Relaxed crystal structures

Sc2MgH2 (I4/mmm), relaxed in r2SCAN:
{"group": "I4/mmm", "cell": {"a": 3.559, "c": 11.507}, "sites": [["Sc", "4e", 0, 0, 0.3381], ["Mg", "2a", 0, 0, 0], ["H", "4d", 0, 0.5, 0.25]]}

MgNi2B2 (I4/mmm), relaxed in r2SCAN:
{"group": "I4/mmm", "cell": {"a": 3.423, "c": 8.331}, "sites": [["Mg", "2a", 0, 0, 0], ["Ni", "4d", 0, 0.5, 0.25], ["B", "4e", 0, 0, 0.3938]]}

MgNi2Be2 (I4/mmm), relaxed in r2SCAN:
{"group": "I4/mmm", "cell": {"a": 3.436, "c": 9.855}, "sites": [["Mg", "2a", 0, 0, 0], ["Be", "4d", 0, 0.5, 0.25], ["Ni", "4e", 0, 0, 0.3841]]}

MgNi2Be2 (I4/mmm), relaxed in r2SCAN:
{"group": "I4/mmm", "cell": {"a": 3.622, "c": 8.747}, "sites": [["Mg", "2a", 0, 0, 0], ["Ni", "4d", 0, 0.5, 0.25], ["Be", "4e", 0, 0, 0.3737]]}

MgCo2B2 (I4/mmm), relaxed in r2SCAN:
{"group": "I4/mmm", "cell": {"a": 3.429, "c": 8.162}, "sites": [["Mg", "2a", 0, 0, 0], ["Co", "4d", 0, 0.5, 0.25], ["B", "4e", 0, 0, 0.3816]]}

ZrH (P4/nmm), relaxed in r2SCAN:
{"group": "P4/nmm", "origin": 1, "cell": {"a": 3.267, "c": 4.958}, "sites": [["H", "2a", 0, 0, 0], ["Zr", "2c", 0, 0.5, 0.2708]]}

MgFe2B2 (I4/mmm), relaxed in r2SCAN:
{"group": "I4/mmm", "cell": {"a": 3.372, "c": 8.765}, "sites": [["Mg", "2a", 0, 0, 0], ["Fe", "4d", 0, 0.5, 0.25], ["B", "4e", 0, 0, 0.3983]]}

MgCo2B2 (Cmmm), relaxed in r2SCAN:
{"group": "Cmmm", "cell": {"a": 2.898, "b": 12.133, "c": 2.759}, "sites": [["Mg", "2a", 0, 0, 0], ["Co", "4j", 0, 0.3406, 0.5], ["B", "4i", 0, 0.2067, 0]]}

MgCo2B2 (Fddd), relaxed in r2SCAN:
{"group": "Fddd", "origin": 1, "cell": {"a": 5.072, "b": 8.276, "c": 10.239}, "sites": [["Mg", "8a", 0, 0, 0], ["Co", "16g", 0, 0, 0.3787], ["B", "16f", 0, 0.3154, 0]]}
